Relaxed surfaces of RbBiO3 (R-3)

Miller indices refer to the conventional cell with roughly a = 5.7 Å, c = 19.2 Å. A slab's termination, or an adsorbate's site, needn't be the most stable one. Unless it was free, the lattice is the bulk crystal's, which may come from another functional.

A (0001) slab (4 Bi, 12 O and 4 Rb atoms), relaxed in r2SCAN:
20
Lattice="5.7364 0 0 -2.8682 4.9678 0 0 0 27.7344" pbc="T T F"
Rb 0 0 8.087
O 2.327 0.013 9.415
O 4.562 2.008 9.415
O 1.716 2.947 9.415
Bi 0 3.312 10.601
Bi 2.868 1.656 10.665
O 1.142 2.015 11.856
O -1.694 2.971 11.856
O 0.552 4.95 11.856
Rb 0 0 13.335
Rb 0 3.312 14.399
O 1.694 0.341 15.878
O 4.594 1.297 15.878
O 2.316 3.33 15.878
Bi 0 0 17.133
Bi 2.868 1.656 17.069
O 4.02 0.365 18.32
O 1.174 1.303 18.32
O 3.41 3.299 18.32
Rb 0 3.312 19.648
